Relaxed structures: C2/c ZnSiO3(100) on P-3m1 MgO2H2(0001)

1 cell of ZnSiO3(100) on 6 of MgO2H2(0001), with [001] along [1-100]; the film is strained by +2.8% and +2.3% in the plane and −1.8% along its normal. The learned potential PET-MAD placed the film on the substrate, for up to three pairs of terminations. DFT then relaxed up to 6 Å on each side of the interface, with the rest of the substrate held and the rest of the film rigid, and the same atoms of each slab alone.

The interface (48 H, 24 Mg, 96 O, 16 Si and 16 Zn atoms), relaxed in r2SCAN+rVV10:
200
Lattice="0 5.4035 0 -9.3592 0 0 0 0 50.4" pbc="T T F"
H -7.788 0.891 7.586
H -4.668 0.891 7.586
H -1.549 0.891 7.586
H -9.348 3.593 7.586
H -6.228 3.593 7.586
H -3.109 3.593 7.586
O -7.794 0.896 8.541
O -4.675 0.896 8.541
O -1.555 0.896 8.541
O -9.354 3.598 8.541
O -6.234 3.598 8.541
O -3.115 3.598 8.541
Mg -7.795 2.698 9.565
Mg -4.675 2.698 9.565
Mg -1.555 2.698 9.565
Mg -9.355 5.399 9.565
Mg -6.235 5.399 9.565
Mg -3.115 5.399 9.565
O -9.353 1.796 10.611
O -6.233 1.796 10.611
O -3.113 1.796 10.611
O -7.793 4.498 10.611
O -4.673 4.498 10.611
O -1.553 4.498 10.611
H -9.357 1.798 11.57
H -6.237 1.798 11.57
H -3.118 1.798 11.57
H -7.797 4.5 11.57
H -4.678 4.5 11.57
H -1.558 4.5 11.57
H -7.799 0.901 12.191
H -4.68 0.901 12.191
H -1.56 0.901 12.191
H -6.239 3.602 12.191
H -3.12 3.602 12.191
H 0 3.602 12.191
O -7.799 0.901 13.156
O -4.68 0.901 13.156
O -1.56 0.901 13.156
O -6.239 3.602 13.156
O -3.12 3.602 13.156
O 0 3.602 13.156
Mg -6.239 0 14.193
Mg -3.12 0 14.193
Mg 0 0 14.193
Mg -7.799 2.702 14.193
Mg -4.68 2.702 14.193
Mg -1.56 2.702 14.193
O -6.239 1.801 15.231
O -3.12 1.801 15.231
O 0 1.801 15.231
O -7.799 4.503 15.231
O -4.68 4.503 15.231
O -1.56 4.503 15.231
H -6.239 1.801 16.196
H -3.12 1.801 16.196
H 0 1.801 16.196
H -7.799 4.503 16.196
H -4.68 4.503 16.196
H -1.56 4.503 16.196
H -7.799 0.901 16.764
H -4.68 0.901 16.764
H -1.56 0.901 16.764
H -6.239 3.602 16.764
H -3.12 3.602 16.764
H 0 3.602 16.764
O -7.799 0.901 17.729
O -4.68 0.901 17.729
O -1.56 0.901 17.729
O -6.239 3.602 17.729
O -3.12 3.602 17.729
O 0 3.602 17.729
Mg -6.239 0 18.767
Mg -3.12 0 18.767
Mg 0 0 18.767
Mg -7.799 2.702 18.767
Mg -4.68 2.702 18.767
Mg -1.56 2.702 18.767
O -6.239 1.801 19.805
O -3.12 1.801 19.805
O 0 1.801 19.805
O -7.799 4.503 19.805
O -4.68 4.503 19.805
O -1.56 4.503 19.805
H -9.284 1.671 20.755
H -3.204 1.844 20.761
H -6.207 1.907 20.76
H -7.912 4.461 20.759
H -4.647 4.452 20.764
H -1.495 4.576 20.761
H -0.102 3.445 21.327
H -6.243 3.775 21.338
H -7.639 0.83 21.369
H -3.042 3.689 21.398
H -4.703 0.797 21.488
H -1.676 0.972 21.476
O -7.789 0.891 22.317
O -6.216 3.636 22.288
O -0.019 3.576 22.277
O -4.669 0.887 22.444
O -1.589 0.91 22.432
O -3.115 3.626 22.355
Mg -7.777 2.701 23.275
Mg -4.702 2.74 23.327
Mg -1.539 2.76 23.377
Mg -9.333 5.356 23.352
Mg -6.268 5.394 23.515
Mg -3.128 5.384 23.485
O -7.833 4.422 24.327
O -6.235 1.862 24.4
O -0.034 1.69 24.457
O -3.077 1.922 24.539
O -4.672 4.536 24.541
O -1.528 4.553 24.484
H -8.819 1.772 25.245
H -6.369 2.119 25.322
H -3.385 2.429 25.329
H -7.936 4.388 25.29
H -4.748 4.033 25.384
H -1.519 4.158 25.381
Zn -1.549 1.189 25.884
Zn -4.63 0.763 26.244
O -4.562 2.681 26.712
O -2.838 0.141 26.812
O -1.218 2.816 26.815
O -6.178 5.403 26.889
O -8.198 1.742 26.966
O -8.586 4.474 27
Si -7.59 0.288 27.521
Si -9.154 3.009 27.508
Si -4.49 2.807 28.332
Si -2.898 0.104 28.449
O -3.543 4.06 28.829
O -3.879 1.358 28.874
O -7.64 0.288 29.145
O -9.113 2.982 29.128
O -5.908 3.05 29.102
O -1.462 0.345 29.151
Zn -7.267 1.944 30.207
Zn -1.127 1.928 30.194
Zn -6.209 4.623 30.159
Zn -0.032 4.641 30.225
O -5.883 0.786 31.233
O -1.456 3.503 31.246
O -9.159 0.9 31.301
O -7.548 3.594 31.298
O -3.885 2.535 31.466
O -3.453 5.239 31.478
Si -4.448 1.066 31.93
Si -2.896 3.766 31.933
Si -9.135 0.904 32.927
Si -7.585 3.604 32.93
O -8.141 2.131 33.395
O -8.582 4.832 33.383
O -4.469 1.107 33.564
O -1.222 1.189 33.596
O -2.891 3.788 33.569
O -6.147 3.912 33.607
Zn -4.695 2.808 34.649
Zn -5.843 0.105 34.656
Zn -2.661 0.08 34.663
Zn -1.509 2.783 34.658
O -6.129 1.7 35.715
O -2.881 1.781 35.75
O -1.207 4.38 35.706
O -4.461 4.503 35.744
O -8.565 0.753 35.919
O -8.133 3.457 35.931
Si -7.575 1.983 36.386
Si -9.128 4.687 36.383
Si -2.906 1.822 37.383
Si -4.455 4.525 37.38
O -3.461 0.349 37.848
O -3.903 3.05 37.836
O -7.571 2.005 38.022
O -9.149 4.728 38.017
O -5.902 4.81 38.049
O -1.467 2.13 38.06
Zn -6.268 0.946 39.127
Zn -0.045 0.977 39.096
Zn -1.096 3.67 39.143
Zn -7.328 3.659 39.167
O -5.881 2.528 40.159
O -9.105 2.595 40.192
O -1.469 5.257 40.157
O -3.418 1.646 40.281
O -7.52 5.302 40.283
O -3.925 4.346 40.366
Si -2.907 0.152 40.804
Si -4.437 2.86 40.777
Si -9.096 2.582 41.848
Si -7.653 5.252 41.935
O -8.679 1.074 42.314
O -8.075 3.735 42.301
O -3.043 0.285 42.439
O -4.376 2.753 42.422
O -1.113 3.078 42.487
Zn -4.933 0.977 42.781
Zn -2.536 2.103 42.804
O -6.335 5.351 42.815

The strained slab of C2/c ZnSiO3(100) alone (48 O, 16 Si and 16 Zn atoms), relaxed in r2SCAN+rVV10:
80
Lattice="0 5.4035 0 -9.3592 0 0 0 0 30.24" pbc="T T F"
O -0.874 2.679 6.934
Zn -4.769 0.747 7.035
Zn -2.569 2.333 7.05
O -2.91 0.311 7.354
O -4.408 2.654 7.357
O -6.17 5.164 7.426
O -7.898 1.793 7.535
O -8.597 4.512 7.495
Si -8.987 2.98 7.871
Si -7.579 0.259 7.993
Si -2.877 0.123 8.983
Si -4.474 2.806 9.012
O -3.438 4.031 9.352
O -3.897 1.332 9.51
O -9.172 2.972 9.516
O -7.629 0.263 9.645
O -1.452 0.377 9.666
O -5.893 3.068 9.694
Zn -0.016 4.644 10.634
Zn -7.338 1.922 10.712
Zn -1.076 1.957 10.699
Zn -6.264 4.646 10.718
O -1.452 3.521 11.741
O -5.893 0.805 11.759
O -9.139 0.898 11.798
O -7.58 3.58 11.798
O -3.883 2.536 11.969
O -3.451 5.24 11.981
Si -4.446 1.066 12.433
Si -2.893 3.766 12.436
Si -9.132 0.904 13.43
Si -7.583 3.604 13.433
O -8.138 2.131 13.898
O -8.579 4.832 13.886
O -4.466 1.107 14.067
O -1.22 1.189 14.099
O -2.888 3.788 14.072
O -6.144 3.912 14.11
Zn -5.84 0.105 15.159
Zn -2.658 0.081 15.166
Zn -4.692 2.808 15.152
Zn -1.506 2.783 15.161
O -6.126 1.7 16.219
O -1.204 4.38 16.209
O -4.458 4.503 16.247
O -2.878 1.781 16.253
O -8.562 0.753 16.422
O -8.13 3.457 16.434
Si -7.573 1.983 16.89
Si -9.125 4.687 16.886
Si -2.903 1.822 17.887
Si -4.452 4.525 17.883
O -3.9 3.05 18.339
O -3.459 0.349 18.351
O -7.568 2.005 18.526
O -9.146 4.728 18.52
O -1.464 2.13 18.563
O -5.899 4.81 18.552
Zn -6.265 0.946 19.63
Zn -0.042 0.977 19.599
Zn -1.094 3.67 19.646
Zn -7.325 3.659 19.67
O -5.879 2.528 20.662
O -9.102 2.595 20.695
O -1.467 5.257 20.66
O -3.415 1.646 20.784
O -7.518 5.302 20.786
O -3.922 4.346 20.869
Si -2.905 0.152 21.307
Si -4.434 2.86 21.28
Si -9.093 2.582 22.351
Si -7.65 5.252 22.438
O -8.676 1.074 22.817
O -8.072 3.735 22.804
O -3.041 0.285 22.943
O -4.373 2.753 22.925
O -1.11 3.078 22.99
Zn -4.931 0.978 23.284
Zn -2.533 2.103 23.308
O -6.332 5.351 23.318
